Relaxed structures: amorphous Hf45Ba29Al26 oxide

A learned potential made each cell by melting and quenching, and DFT then relaxed it at 0 K.

A cell of the glass, with its volume free (Al10Ba11Hf17O60), relaxed in r2SCAN+rVV10:
98
Lattice="11.4231 0 0 0 11.4231 0 0 0 11.4231" pbc="T T T"
Al 7.401 9.505 0.067
Ba 3.867 2.47 0.211
O 6.764 7.869 0.503
O 10.099 11.147 0.498
O 11.294 8.849 0.65
O 9.88 5.262 0.772
O 1.633 6.571 0.986
Ba 3.96 9.465 1.061
Hf 11.152 6.829 1.17
O 9.177 7.736 1.5
Al 9.818 9.603 1.508
O 8.021 9.978 1.653
Ba 7.835 1.377 1.828
Ba 1.148 0.114 2.117
O 3.187 1.558 2.635
O 5.737 0.225 2.71
O 5.851 3.105 2.698
Hf 7.423 8.01 2.688
O 7.068 6.115 3.05
O 11.09 6.886 3.104
O 5.745 8.984 3.125
O 10.588 9.804 3.092
O 2.202 9.254 3.178
O 3.941 5.664 3.47
Hf 4.758 1.737 3.752
O 0.981 3.9 3.815
Hf 5.772 4.794 3.842
Hf 0.697 8.29 3.979
O 8.489 0.032 4.066
Hf 6.625 10.652 4.234
O 8.151 8.911 4.367
O 0.821 0.835 4.558
Hf 2.615 4.715 4.6
Ba 9.931 5.183 4.616
Al 9.577 10.05 4.614
O 4.31 3.5 4.848
Ba 4.033 8.199 4.817
Al 0.525 2.557 4.871
O 1.612 6.678 4.934
O 7.281 4.079 5.148
O 6.112 0.99 5.16
O 10.979 9.001 5.402
O 10.48 2.939 5.678
O 5.569 6.055 5.681
O 3.659 0.345 5.863
Al 1.984 0.81 5.904
O 1.957 2.627 5.991
O 5.749 9.84 5.981
Ba 8.441 1.576 6.322
O 9.542 10.596 6.387
O 2.855 5.366 6.599
O 8.659 6.298 6.709
Hf 7.098 5.105 6.8
Al 1.414 6.607 6.814
O 1.605 8.438 6.898
O 11.324 5.696 6.975
Al 4.416 6.026 7.043
Al 4.765 10.917 6.999
Hf 11.314 9.888 7.221
O 1.154 0.071 7.28
Ba 4.683 2.63 7.344
Ba 7.775 9.049 7.613
O 4.344 7.618 7.699
O 5.945 0.34 8.028
O 7.562 3.539 7.957
O 5.415 5.027 8.024
Ba 0.846 3.378 8.168
O 10.417 8.232 8.157
Hf 9.918 6.269 8.313
O 3.606 10.343 8.293
Hf 2.774 8.493 8.65
O 1.744 6.572 8.68
O 3.027 1.897 9.007
O 10.207 10.639 8.974
O 8.042 6.75 9.191
O 8.309 1.195 9.311
O 1.12 9.626 9.31
Hf 2.155 0.205 9.371
O 9.784 4.448 9.353
Al 6.608 0.63 9.611
O 0.444 1.31 9.823
Hf 7.889 3.308 9.894
Ba 5.42 6.421 10.146
Hf 10.735 8.989 10.1
Hf 10.068 0.76 10.259
O 6.25 2.185 10.418
O 10.502 6.924 10.396
O 3.254 7.804 10.477
Hf 2.11 5.917 10.61
O 8.749 8.933 10.553
O 0.769 4.374 10.723
O 3.648 4.817 10.694
O 6.454 10.692 10.696
Al 10.502 4.146 10.976
O 7.422 4.892 11.028
O 9.532 2.64 11.171
Hf 8.469 6.641 11.184
O 2.745 11.37 11.224

A cell of the glass, with its volume free (Al10Ba11Hf17O60), relaxed in r2SCAN+rVV10:
98
Lattice="11.4113 0 0 0 11.4113 0 0 0 11.4113" pbc="T T T"
Hf 0.991 9.848 0.019
O 0.575 2.902 0.481
O 1.815 8.09 0.604
Ba 6.61 2.768 0.859
O 6.319 5.535 0.939
Ba 10.273 1.01 1.045
O 8.699 7.2 1.075
O 9.075 3.337 1.336
O 2.251 10.761 1.396
O 1.808 5.491 1.452
O 7.939 0.06 1.68
O 11.198 9.97 1.724
Al 1.364 3.774 1.772
O 2.829 2.875 1.961
Al 7.476 6.321 1.96
Hf 3.055 7.056 2.077
O 4.625 8.332 2.064
Ba 9.068 9.109 2.757
O 0.074 4.008 3.018
O 8.301 5.258 3.108
Hf 1.231 10.18 3.106
Hf 9.57 3.673 3.171
O 7.035 7.455 3.321
O 6.126 1.906 3.431
Al 5.664 8.61 3.431
Hf 7.369 0.419 3.485
O 0.659 0.699 3.476
Ba 3.514 1.196 3.463
O 3.613 5.868 3.545
O 1.907 8.121 3.482
O 9.243 1.712 3.598
O 6.219 10.22 3.687
O 10.966 9.987 4.45
Ba 0.789 5.815 4.687
O 2.653 10.372 4.666
Hf 10.571 0.717 4.774
Al 4.532 6.291 4.943
O 4.775 8.104 4.903
Hf 8.11 6.103 5.016
O 6.072 5.517 5.093
O 9.626 7.497 5.053
O 8.464 11.252 5.13
O 9.18 4.354 5.367
Hf 2.751 8.592 5.479
Ba 5.881 3.126 5.638
O 3.176 2.32 5.73
O 11.092 2.435 5.707
O 3.265 6.491 6.185
O 0.916 8.084 6.215
Hf 10.557 9.031 6.177
O 10.351 11.239 6.634
Al 9.751 3.158 6.828
Al 8.506 0.145 6.93
Hf 1.622 2.545 6.893
O 1.302 4.561 6.884
O 7.593 6.578 6.904
O 8.389 1.972 7.059
Ba 6.145 8.638 7.263
O 8.864 9.009 7.319
O 3.176 9.218 7.345
O 1.491 0.565 7.421
Ba 4.03 0.277 7.576
O 6.839 11.172 7.573
Hf 2.526 5.649 8.002
O 5.886 2.614 8.147
O 8.839 4.209 8.075
O 10.982 2.4 8.194
O 0.001 9.508 8.251
O 3.015 2.571 8.447
Hf 11.247 0.413 8.482
O 4.386 5.089 8.506
Al 1.766 8.983 8.45
Al 7.564 2.989 8.68
Hf 7.812 5.99 8.74
O 9.21 11.284 8.804
Al 4.496 3.368 8.922
O 1.874 7.293 9.003
Hf 9.37 9.268 9.231
Hf 7.09 0.108 9.544
O 6.19 6.982 9.468
O 9.157 7.146 9.598
O 1.807 4.782 9.688
O 7.047 4.449 9.781
O 2.329 9.882 9.863
O 7.904 1.89 10.038
O 7.558 9.639 10.043
O 5.215 0.131 10.069
O 0.267 0.161 10.428
Ba 10.375 3.855 10.366
Hf 5.306 5.515 10.631
O 4.647 3.57 10.662
O 10.561 8.877 10.871
Hf 1.634 6.275 10.951
Ba 4.632 9.176 11.04
Ba 2.635 1.712 11.082
O 11.099 6.106 11.222
Al 9.874 7.281 11.239
O 3.762 6.539 11.396

A cell of the glass, with its volume free (Al10Ba11Hf18O62), relaxed in r2SCAN+rVV10:
101
Lattice="11.3632 0 0 0 11.3632 0 0 0 11.3632" pbc="T T T"
O 1.233 6.235 0.275
Ba 4.816 5.105 0.481
O 5.461 7.716 0.655
O 3.828 1.224 0.796
O 9.969 3.869 0.967
Hf 9.495 7.975 1.207
Hf 7.591 10.639 1.303
O 1.172 0.126 1.392
O 1.678 3.592 1.421
O 2.288 8.403 1.363
O 5.618 10.484 1.437
Hf 4.19 9.042 1.472
O 11.04 9.185 1.508
O 8.351 6.306 1.566
Al 1.216 6.92 1.932
Al 9.674 5.23 2.057
O 10.823 6.544 2.151
Ba 7.259 2.871 2.301
O 8.559 0.602 2.357
Al 3.844 0.935 2.527
O 2.541 5.783 2.542
O 8.282 9.121 2.496
Ba 11.04 1.977 2.595
Hf 1.176 9.854 2.59
O 3.263 10.614 2.897
Al 2.32 3.986 3.004
O 5.77 4.807 3.149
O 5.436 1.278 3.253
O 2.825 2.19 3.264
Ba 6.674 7.262 3.411
O 9.373 4.262 3.488
O 1.355 7.895 3.56
O 4.175 8.433 3.575
O 0.156 10.991 3.951
Hf 3.029 6.744 4.233
O 1.05 3.665 4.283
O 3.36 4.498 4.481
Al 3.752 9.956 4.696
Ba 9.062 10.42 4.658
Al 5.28 1.206 4.977
O 7.1 3.278 5.111
Hf 5.352 4.546 5.11
O 3.735 0.388 5.187
Hf 2.603 2.352 5.284
O 7.887 6.057 5.289
O 4.76 6.513 5.274
Hf 9.002 4.322 5.406
O 10.089 7.941 5.359
O 2.103 9.613 5.365
Al 0.865 10.898 5.527
O 1.689 6.367 5.746
O 6.681 0.572 5.849
O 9.346 2.224 5.822
O 4.597 2.652 5.769
Al 1.038 4.707 5.752
O 1.36 1.045 6.207
Al 7.672 1.998 6.242
O 10.753 4.718 6.238
O 4.873 9.688 6.172
Hf 0.569 8.097 6.346
O 7.691 9.015 6.531
Hf 8.728 7.304 6.635
O 11.233 10.057 6.678
O 1.965 3.614 6.791
O 5.591 4.846 7.235
Hf 6.397 10.341 7.379
O 8.624 5.353 7.622
Ba 4.271 7.073 7.68
O 7.424 2.792 7.768
O 10.619 7.376 7.802
O 1.924 8.236 7.834
Ba 11.07 2.396 7.879
Ba 2.857 10.632 7.881
O 8.097 0.069 8.09
Ba 3.973 3.009 8.444
Hf 6.965 4.659 8.699
O 5.589 0.411 8.771
O 8.173 7.58 8.861
O 5.802 9.084 8.943
Ba 9.889 9.919 9.048
Hf 9.768 6.238 9.283
Hf 7.38 1.519 9.378
O 3.307 0.949 9.727
O 10.938 4.606 9.746
O 5.918 6.176 9.687
O 0.849 10.916 9.755
O 9.183 2.164 9.995
O 6.211 3.2 9.981
O 3.011 4.598 10.12
O 8.424 4.953 10.219
Hf 6.713 7.945 10.23
Ba 1.394 8.364 10.341
O 0.786 2.41 10.428
Al 9.62 3.708 10.651
O 10.196 7.547 10.696
Hf 4.855 0.146 10.81
Hf 1.73 0.81 10.969
Hf 1.307 4.366 11.007
O 3.734 9.885 10.988
O 6.921 0.567 11.141
O 8.107 9.171 11.256

A cell of the glass, with its volume free (Al10Ba11Hf17O60), relaxed in r2SCAN+rVV10:
98
Lattice="11.3249 0 0 0 11.3249 0 0 0 11.3249" pbc="T T T"
O 3.642 3.107 0.038
Hf 3.978 5.256 0.118
Al 0.484 5.783 0.072
O 0.41 7.561 0.139
O 2.255 0.915 0.3
O 0.182 2.982 0.276
Ba 9.903 0.924 0.423
O 5.915 4.602 0.47
O 3.894 7.294 0.537
Al 10.397 8.655 0.632
Ba 8.883 4.61 1.236
O 9.051 7.747 1.284
O 7.656 2.1 1.392
Hf 3.254 1.837 1.679
O 5.254 1.853 1.679
O 0.239 5.241 1.736
O 11.044 9.909 1.672
Al 0.441 3.512 1.938
O 3.852 5.351 2.13
O 6.274 7.509 2.174
O 3.905 9.504 2.192
Al 6.676 1.338 2.649
O 1.969 3.034 2.597
Hf 4.264 7.402 2.582
O 10.3 2.957 2.659
Ba 6.14 4.52 3.097
Hf 8.048 7.704 3.073
O 6.478 10.981 3.162
O 3.269 0.732 3.393
O 8.63 5.884 3.414
Al 10.699 10.269 3.356
Ba 0.029 6.925 3.519
O 9.697 0.35 3.688
O 2.427 7.511 3.668
Hf 4.625 10.533 3.661
O 9.626 8.891 3.823
Al 10.043 2.029 4.099
O 6.477 2.165 4.196
O 0.994 10.382 4.168
O 4.91 6.247 4.316
O 4.772 8.751 4.55
Ba 2.926 4.646 4.573
O 0.266 1.994 4.923
Hf 1.905 0.927 5.008
O 7.303 7.708 5.033
Hf 2.288 8.918 5.04
O 8.935 2.893 5.193
Al 5.614 7.399 5.417
O 3.33 10.668 5.545
Ba 8.067 10.124 5.571
O 0.753 5.295 5.823
Ba 9.377 5.292 5.793
O 3.015 2.332 5.883
Hf 7.024 2.512 6.094
O 0.635 8.534 6.091
O 5.518 3.93 6.418
O 3.288 8.336 6.696
O 0.983 0.209 6.805
O 7.999 0.934 6.89
O 5.469 6.799 7.093
Al 0.384 9.878 7.165
O 5.834 10.284 7.215
O 5.637 1.54 7.298
Ba 10.298 1.824 7.438
O 3.378 5.015 7.351
O 7.856 3.95 7.516
Hf 4.047 2.731 7.589
Hf 3.985 10.115 7.575
Hf 1.35 4.869 7.653
O 10.045 9.916 7.663
O 10.655 4.457 8.065
Hf 6.048 5.07 8.111
Hf 3.624 7.02 8.207
O 3.35 0.63 8.335
Al 1.639 0.315 8.508
Hf 6.869 0.283 8.534
O 2.098 3.103 8.502
O 1.64 6.633 8.518
O 1.464 9.869 8.598
Ba 10.675 7.528 8.875
O 7.708 6.044 9.044
O 4.097 8.815 9.139
O 7.543 9.711 9.053
O 5.286 3.51 9.152
Hf 8.958 4.535 9.236
Al 9.188 10.263 9.181
O 8.829 0.626 9.363
O 0.597 1.209 9.535
O 4.796 6.068 9.582
O 5.978 0.929 10.17
O 8.041 3.265 10.378
Hf 1.762 2.661 10.473
O 10.262 5.458 10.523
O 10.014 9.49 10.476
Ba 6.389 7.976 10.651
O 1.931 4.944 10.785
Hf 6.174 2.649 11.137
Ba 2.396 9.449 11.297

A cell of the glass, with its volume free (Al10Ba11Hf17O60), relaxed in r2SCAN+rVV10:
98
Lattice="11.4809 0 0 0 11.4809 0 0 0 11.4809" pbc="T T T"
O 2.234 4.069 0.5
O 7.716 4.87 0.511
Hf 0.843 7.25 0.48
Hf 4.91 7.432 0.614
O 4.936 0.191 0.696
O 9.765 2.883 0.65
O 5.085 2.861 0.786
Al 7.795 6.655 0.798
O 7.469 1.182 0.915
O 9.488 6.837 1.104
Ba 2.329 10.524 1.334
Hf 9.823 4.711 1.373
O 4.405 5.597 1.377
Ba 9.799 9.811 1.363
O 6.657 9.865 1.422
O 0.54 8.752 1.605
Al 1.592 4.491 2.054
O 1.558 6.245 2.12
O 6.657 7.033 2.079
Hf 6.23 0.374 2.294
O 11.462 4.086 2.504
O 4.29 8.061 2.482
O 11.467 11.38 2.688
Ba 6.295 4.29 2.943
O 8.885 4.591 3.092
O 2.831 4.316 3.255
Hf 3.324 6.338 3.307
Hf 6.435 8.666 3.281
O 5.433 1.72 3.559
Ba 10.024 2.115 3.594
O 8.301 9.296 3.629
O 7.74 0.519 3.748
O 5.376 10.449 3.75
O 2.533 10.958 4.033
Ba 3.011 2.226 4.533
Ba 11.021 5.878 4.487
Hf 0.47 11.025 4.547
O 4.676 5.818 4.716
O 2.066 6.979 4.664
Al 8.487 10.656 4.718
Al 3.944 10.365 4.856
O 6.271 8.073 5.13
O 10.035 11.21 5.145
Hf 6.226 0.857 5.302
O 0.741 1.418 5.276
O 0.576 9.269 5.516
O 10.483 3.621 5.814
O 3.693 8.932 5.895
O 4.44 0.221 5.962
O 7.391 10.914 6.095
Hf 4.989 7.127 6.24
O 6.492 2.484 6.296
Hf 1.796 8.041 6.308
O 2.003 3.885 6.616
Hf 0.369 2.606 6.885
O 0.478 6.574 6.914
O 6.158 5.869 7.283
O 3.144 6.38 7.328
Ba 8.547 3.436 7.425
Ba 4.598 3.826 7.514
Al 1.544 5.314 7.604
O 1.659 1.331 8.115
O 10.409 1.681 8.058
O 5.005 8.004 8.291
Ba 4.17 10.559 8.341
O 0.173 4.187 8.429
O 2.121 8.74 8.408
Ba 8.52 10.573 8.357
O 8.114 8.068 8.48
O 11.087 10.324 8.541
Ba 10.244 6.691 8.919
Hf 6.675 6.932 8.989
O 7.972 5.294 9.292
Hf 3.288 7.255 9.316
Hf 11.426 0.62 9.444
O 1.774 5.882 9.378
Al 0.853 9.481 9.421
Al 2.547 1.857 9.534
O 2.955 3.602 9.616
O 4.182 1.282 9.672
O 5.705 3.656 9.967
O 7.833 2.434 10.149
O 6.478 11.202 10.066
O 4.728 6.106 10.249
Hf 0.993 4.13 10.299
O 1.528 10.876 10.254
Al 7.361 4.138 10.426
O 0.066 8.253 10.363
O 1.026 2.088 10.507
O 9.848 0.357 10.727
Hf 5.833 1.62 10.793
O 4.626 9.099 10.916
O 6.82 7.423 11.046
Hf 4.152 4.306 11.287
O 2.745 7.508 11.341
Al 8.858 1.639 11.37
O 11.324 5.385 11.383
Al 5.799 10.277 11.394

A cell of the glass, with its volume free (Al10Ba12Hf18O63), relaxed in r2SCAN+rVV10:
103
Lattice="11.6041 0 0 0 11.6041 0 0 0 11.6041" pbc="T T T"
O 3.475 1.252 0.028
Hf 1.439 11.413 0.011
O 9.969 6.962 0.236
O 6.85 6.739 0.346
O 0.181 9.845 0.258
O 4.099 6.058 0.643
Hf 0.193 7.93 0.734
O 6.725 11.327 0.679
Ba 1.342 3.403 0.825
O 4.972 8.798 0.758
Ba 8.192 9.062 0.9
Al 2.482 6.487 1.243
Al 5.376 7.137 1.159
O 0.546 0.982 1.42
O 2.783 10.703 1.369
O 0.639 5.884 1.588
Hf 10.077 5.328 1.746
O 8.349 1.387 1.797
Al 10.287 1.602 1.753
O 2.084 8.117 2.031
Hf 3.691 1.011 2.12
O 10.419 3.363 2.137
Hf 3.885 9.307 2.41
O 8.485 5.88 2.636
O 11.034 7.944 2.61
Hf 6.838 0.24 2.715
O 4.983 10.973 2.695
O 5.493 1.919 2.772
O 3.049 2.75 2.787
O 5 7.441 2.903
O 2.709 5.866 3.022
O 8.1 10.318 3.182
O 10.386 0.656 3.251
Ba 0.605 10.257 3.35
Ba 7.637 3.585 3.6
Hf 0.907 6.661 3.594
O 2.549 0.43 3.772
O 10.799 5.516 3.768
O 5.143 4.652 3.859
Al 4.235 6.14 3.899
Ba 0.643 2.182 4.259
Ba 8.918 8.097 4.386
O 3.56 9.615 4.489
O 7.367 0.841 4.625
Hf 4.417 2.891 4.591
Hf 9.285 11.504 4.789
O 1.143 8.147 4.871
O 10.419 9.94 5.026
Al 3.401 11.336 5.119
O 4.758 0.821 5.427
O 2.68 3.284 5.462
O 1.08 5.625 5.488
O 3.891 6.971 5.463
Hf 10.546 5.247 5.718
O 8.846 4.185 5.767
Al 4.267 8.686 5.845
O 10.13 1.378 5.892
O 5.695 9.61 6.115
O 5.444 3.491 6.248
O 8.229 10.612 6.362
Hf 6.451 11.452 6.366
O 2.421 11.19 6.54
O 9.907 6.819 6.618
Hf 1.778 7.371 6.573
O 11.303 3.743 6.805
Hf 1.738 4.034 7.016
Hf 9.316 2.68 7.147
O 3.238 8.624 7.333
O 7.495 1.822 7.35
Ba 7.466 5.947 7.543
O 0.646 8.499 7.815
Al 5.066 3.64 7.923
O 1.65 5.869 7.944
O 1.509 2.282 8.093
Hf 1.778 10.166 8.063
O 3.371 3.9 8.174
Ba 9.643 9.725 8.213
O 0.136 11.233 8.406
O 6.228 11.394 8.416
O 9.065 4.226 8.602
Al 0.246 1.299 8.844
Al 6.622 1.44 8.799
O 10.231 1.922 8.834
O 5.006 2.146 9.029
O 5.798 4.807 9.005
Ba 11.041 6.377 9.208
Ba 3.578 6.236 9.606
O 8.465 7.093 9.562
Hf 2.988 2.321 9.651
O 2.468 10.615 9.884
O 7.491 1.997 10.223
Hf 9.655 3.34 10.318
O 1.178 1.439 10.364
O 11.258 4.3 10.646
Ba 4.908 10.606 10.552
O 8.86 10.569 10.614
O 3.141 3.867 10.738
Al 8.333 6.322 11.098
O 1.669 7.067 11.255
Hf 8.294 0.626 11.41
Ba 5.716 3.842 11.528
O 10.024 1.691 11.56
O 8.632 4.638 11.603
